Relaxed structures: I-4 Ni3P(110) on Fm-3m CsH(100)

3 cells of Ni3P(110) on 4 of CsH(100), with [1-1-3] along [011]; the film is strained by +1.0% and −2.5% in the plane and +1.2% along its normal. The learned potential PET-MAD placed the film on the substrate, for up to three pairs of terminations. DFT then relaxed up to 6 Å on each side of the interface, with the rest of the substrate held and the rest of the film rigid, and the same atoms of each slab alone.

The interface (24 Cs, 24 H, 72 Ni and 24 P atoms), relaxed in r2SCAN+rVV10:
144
Lattice="8.9303 0 0 0 8.9303 0 0 0 43.2" pbc="T T F"
Cs 2.232 2.231 6.651
Cs 6.698 2.231 6.651
H 4.46 4.459 6.716
H 8.925 4.459 6.716
Cs 2.232 6.696 6.651
Cs 6.698 6.696 6.651
H 4.46 8.924 6.716
H 8.925 8.924 6.716
Cs 0.012 0.009 9.806
Cs 4.477 0.009 9.806
H 2.224 2.231 9.792
H 6.69 2.231 9.792
Cs 0.012 4.474 9.806
Cs 4.477 4.474 9.806
H 2.224 6.696 9.792
H 6.69 6.696 9.792
H 0 0 12.971
H 4.465 0 12.971
Cs 2.233 2.233 12.971
Cs 6.698 2.233 12.971
H 0 4.465 12.971
H 4.465 4.465 12.971
Cs 2.233 6.698 12.971
Cs 6.698 6.698 12.971
Cs 0 0 16.129
Cs 4.465 0 16.129
H 2.233 2.233 16.129
H 6.698 2.233 16.129
Cs 0 4.465 16.129
Cs 4.465 4.465 16.129
H 2.233 6.698 16.129
H 6.698 6.698 16.129
H 8.926 0.032 19.218
Cs 6.723 2.205 19.23
Cs 2.276 6.676 19.209
H 4.53 0.033 19.349
Cs 2.256 2.237 19.334
H 4.558 4.409 19.341
H 8.891 4.401 19.331
Cs 6.739 6.7 19.307
H 2.216 6.556 22.048
Cs 0.309 8.753 22.427
Cs 4.284 4.681 22.726
Cs 8.886 4.428 22.993
Cs 4.446 0.02 23.115
H 1.79 1.873 23.726
H 7.263 7.384 23.853
H 6.879 2.098 24.564
Ni 1.607 1.727 25.293
Ni 7.484 7.562 25.39
Ni 5.623 2.19 25.595
Ni 7.913 1.359 25.696
Ni 4.525 4.629 25.734
Ni 2.576 8.214 25.706
P 3.526 2.656 25.82
Ni 8.567 5.179 25.823
P 0.492 8.686 25.824
Ni 2.026 4.301 25.91
P 6.474 5.627 25.952
Ni 4.956 7.225 25.994
P 3.038 6.184 26.24
P 6.114 0.164 26.343
P 0.18 3.136 26.334
Ni 4.029 0.721 26.79
Ni 6.969 3.66 26.827
Ni 0.984 6.733 26.787
Ni 2.123 2.565 27.636
Ni 8.045 8.599 27.596
Ni 1.555 0.252 27.767
Ni 4.561 3.173 27.796
Ni 5.111 5.589 27.815
Ni 7.522 6.245 27.832
Ni 6.233 1.525 28.145
Ni 3.25 7.494 28.119
Ni 8.599 2.104 28.23
Ni 0.283 4.524 28.163
Ni 2.685 5.083 28.235
Ni 5.625 8.056 28.282
Ni 3.678 0.986 29.147
Ni 0.712 6.963 29.139
Ni 6.665 3.963 29.169
P 0.202 0.173 29.445
P 3.174 3.14 29.456
P 6.185 6.115 29.537
P 5.616 0.508 30.025
P 8.605 3.485 30.016
P 2.644 6.464 29.996
Ni 1.395 1.958 30.069
Ni 4.367 4.912 30.115
Ni 7.369 7.923 30.077
Ni 7.542 1.566 30.439
Ni 1.596 4.543 30.438
Ni 5.127 2.588 30.454
Ni 8.132 5.579 30.468
Ni 4.544 7.513 30.455
Ni 2.153 8.555 30.455
Ni 0.061 0.105 31.77
Ni 4.096 0.678 31.818
Ni 3.038 3.081 31.77
Ni 7.073 3.655 31.818
Ni 6.015 6.058 31.77
Ni 1.119 6.632 31.818
Ni 0.47 2.871 32.134
Ni 3.447 5.848 32.134
Ni 6.424 8.825 32.134
P 1.997 1.157 32.216
P 4.974 4.134 32.216
P 7.95 7.11 32.216
P 7.614 1.7 32.737
P 1.66 4.676 32.737
P 4.637 7.653 32.737
Ni 5.457 2.203 33.084
Ni 8.434 5.18 33.084
Ni 2.48 8.157 33.084
Ni 0.621 1.15 33.983
Ni 3.598 4.127 33.983
Ni 6.575 7.103 33.983
Ni 3.005 1.742 34.116
Ni 5.982 4.718 34.116
Ni 0.028 7.695 34.116
Ni 4.687 0.049 34.426
Ni 7.663 3.026 34.426
Ni 1.71 6.003 34.426
Ni 7.079 0.605 34.462
Ni 1.126 3.581 34.462
Ni 4.102 6.558 34.462
Ni 5.201 2.387 35.45
Ni 8.178 5.364 35.45
Ni 2.224 8.341 35.45
P 1.699 1.478 35.964
P 4.676 4.455 35.964
P 7.653 7.432 35.964
Ni 8.741 0.4 36.281
Ni 2.787 3.377 36.281
Ni 5.764 6.354 36.281
P 7.138 1.899 36.38
P 1.185 4.876 36.38
P 4.162 7.853 36.38
Ni 3.715 1.001 36.542
Ni 6.691 3.977 36.542
Ni 0.738 6.954 36.542
Ni 0.165 2.92 36.559
Ni 3.142 5.897 36.559
Ni 6.118 8.874 36.559

The strained slab of I-4 Ni3P(110) alone (72 Ni and 24 P atoms), relaxed in r2SCAN+rVV10:
96
Lattice="8.9303 0 0 0 8.9303 0 0 0 24" pbc="T T F"
Ni 1.441 1.653 6.551
Ni 5.483 2.224 6.561
Ni 4.418 4.63 6.551
Ni 8.46 5.2 6.56
Ni 7.394 7.607 6.551
Ni 2.506 8.177 6.561
P 3.401 2.66 6.697
P 6.378 5.637 6.696
P 0.424 8.613 6.697
Ni 7.858 1.274 6.842
Ni 1.904 4.251 6.842
Ni 4.881 7.228 6.842
P 5.942 0.202 7.111
P 8.919 3.179 7.111
P 2.966 6.155 7.112
Ni 3.884 0.727 7.65
Ni 6.861 3.704 7.65
Ni 0.907 6.68 7.649
Ni 2.114 2.602 8.644
Ni 5.09 5.579 8.644
Ni 8.067 8.555 8.644
Ni 1.539 0.226 8.67
Ni 4.516 3.204 8.671
Ni 7.492 6.18 8.67
Ni 6.209 1.516 8.974
Ni 0.255 4.493 8.973
Ni 3.232 7.469 8.975
Ni 8.608 2.097 9.106
Ni 2.654 5.074 9.107
Ni 5.631 8.051 9.106
Ni 3.693 0.968 10.023
Ni 6.67 3.945 10.022
Ni 0.716 6.921 10.022
P 0.224 0.141 10.38
P 3.201 3.119 10.38
P 6.178 6.095 10.379
P 5.633 0.497 10.867
P 8.609 3.473 10.867
P 2.656 6.45 10.867
Ni 1.393 1.936 10.98
Ni 4.37 4.913 10.98
Ni 7.346 7.89 10.98
Ni 7.537 1.556 11.313
Ni 5.143 2.58 11.339
Ni 1.583 4.532 11.313
Ni 8.12 5.557 11.339
Ni 4.561 7.509 11.313
Ni 2.166 8.534 11.339
Ni 0.061 0.098 12.645
Ni 3.037 3.075 12.645
Ni 6.014 6.051 12.645
Ni 4.095 0.672 12.693
Ni 7.072 3.649 12.693
Ni 1.119 6.625 12.693
Ni 0.47 2.865 13.009
Ni 3.446 5.841 13.009
Ni 6.423 8.818 13.009
P 1.996 1.15 13.092
P 4.973 4.127 13.092
P 7.95 7.104 13.092
P 7.613 1.693 13.612
P 1.66 4.67 13.612
P 4.636 7.647 13.612
Ni 5.456 2.197 13.959
Ni 8.433 5.173 13.959
Ni 2.479 8.15 13.959
Ni 0.621 1.143 14.858
Ni 3.598 4.12 14.858
Ni 6.574 7.097 14.858
Ni 3.004 1.735 14.992
Ni 5.981 4.712 14.992
Ni 0.028 7.689 14.992
Ni 4.686 0.043 15.301
Ni 7.079 0.598 15.337
Ni 7.663 3.02 15.301
Ni 1.125 3.575 15.337
Ni 1.71 5.996 15.301
Ni 4.102 6.552 15.337
Ni 5.201 2.381 16.326
Ni 8.177 5.357 16.326
Ni 2.224 8.334 16.326
P 1.699 1.472 16.839
P 4.675 4.448 16.839
P 7.652 7.425 16.839
Ni 8.74 0.394 17.157
Ni 2.787 3.37 17.157
Ni 5.764 6.347 17.157
P 7.138 1.893 17.255
P 1.184 4.869 17.255
P 4.161 7.846 17.255
Ni 3.714 0.994 17.417
Ni 0.164 2.914 17.435
Ni 6.691 3.971 17.417
Ni 3.141 5.891 17.435
Ni 0.737 6.948 17.417
Ni 6.118 8.867 17.435
